Relaxed structures from a DFT study of a free-standing (101) film of 4 cation layers cut from anatase (I41/amd) TiO2; 2×1 cell, with 2 × (O added as a peroxide) on each face per 39 Å² cell

They can include metastable forms, forms that only their symmetry keeps from distorting, and reference structures, such as a clean host or a free molecule. Many lattices were held, and may come from another functional. Learned potentials proposed many of the starting structures, and made any amorphous part.

A film (36 O and 16 Ti atoms), relaxed in r2SCAN+rVV10:
52
Lattice="7.5494 0 0 1.8873 5.1251 0 0 0 26.9" pbc="T T F"
O 3.05 2.998 7.024
O 4.486 2.996 7.023
O 6.825 2.998 7.024
O 8.261 2.996 7.023
O 3.769 0.175 7.586
O 7.544 0.175 7.586
Ti 3.77 4.682 7.887
Ti 7.544 4.682 7.887
Ti 3.768 1.84 8.516
Ti 7.543 1.84 8.516
O 1.882 1.308 8.683
O 5.657 1.308 8.683
O 3.772 3.74 9.394
O 7.546 3.74 9.394
O 3.772 1.532 10.514
O 7.546 1.532 10.514
Ti 3.774 3.303 11.341
Ti 7.548 3.303 11.341
O 1.886 3.701 11.42
O 5.661 3.701 11.42
O 1.886 0.06 11.979
O 5.661 0.06 11.979
Ti 3.773 0.443 12.065
Ti 7.548 0.443 12.065
O 3.775 2.246 12.886
O 7.55 2.246 12.886
O 3.776 0.051 14.015
O 7.551 0.051 14.015
Ti 3.778 1.853 14.836
Ti 7.552 1.853 14.836
O 1.89 2.236 14.922
O 5.665 2.236 14.922
O 3.778 3.721 15.48
O 7.552 3.721 15.48
Ti 1.89 4.119 15.56
Ti 5.665 4.119 15.56
O 3.779 0.765 16.386
O 7.554 0.765 16.386
O 1.892 3.682 17.506
O 5.667 3.682 17.506
O 1.894 0.989 18.218
O 5.668 0.989 18.218
Ti 3.781 0.457 18.385
Ti 7.556 0.457 18.385
Ti 1.893 2.74 19.013
Ti 5.668 2.74 19.013
O 3.781 2.122 19.314
O 7.556 2.122 19.314
O 2.612 4.425 19.877
O 4.951 4.425 19.877
O 6.387 4.425 19.877
O 8.725 4.425 19.877

A film (36 O and 16 Ti atoms), relaxed in r2SCAN+rVV10:
52
Lattice="7.5494 0 0 1.8873 5.1251 0 0 0 27" pbc="T T F"
O 3.061 3.02 7.013
O 4.497 3.02 7.012
O 6.834 3.019 7.017
O 8.27 3.018 7.014
O 3.78 0.197 7.575
O 7.553 0.197 7.576
Ti 3.779 4.704 7.876
Ti 7.555 4.702 7.881
Ti 3.779 1.861 8.503
Ti 7.553 1.862 8.506
O 1.891 1.33 8.668
O 5.667 1.329 8.677
O 3.78 3.764 9.384
O 7.557 3.758 9.387
O 3.772 1.551 10.494
O 7.564 1.552 10.51
Ti 3.78 3.323 11.328
Ti 7.56 3.32 11.337
O 1.896 3.723 11.413
O 5.669 3.713 11.409
O 5.671 0.086 11.942
O 1.893 0.074 11.989
Ti 3.784 0.459 12.04
Ti 7.555 0.467 12.059
O 3.776 2.255 12.861
O 7.568 2.268 12.89
O 3.835 0.065 13.985
O 7.499 0.064 14.012
Ti 3.788 1.872 14.809
Ti 7.558 1.866 14.851
O 1.892 2.242 14.923
O 5.678 2.257 14.915
O 3.78 3.763 15.349
Ti 1.907 4.136 15.545
Ti 5.665 4.147 15.534
O 7.56 3.709 15.589
O 3.78 0.794 16.351
O 7.583 0.754 16.385
O 2.126 3.738 17.536
O 5.432 3.726 17.46
O 5.656 0.829 18.281
Ti 3.819 0.386 18.375
Ti 7.578 0.404 18.402
O 1.949 0.932 18.415
O 7.56 2.477 18.449
Ti 5.597 2.75 18.974
Ti 1.985 2.754 19.034
O 3.839 2.183 19.297
O 7.492 1.925 19.807
O 5.764 4.347 19.809
O 8.729 4.347 19.889
O 2.613 4.386 19.988
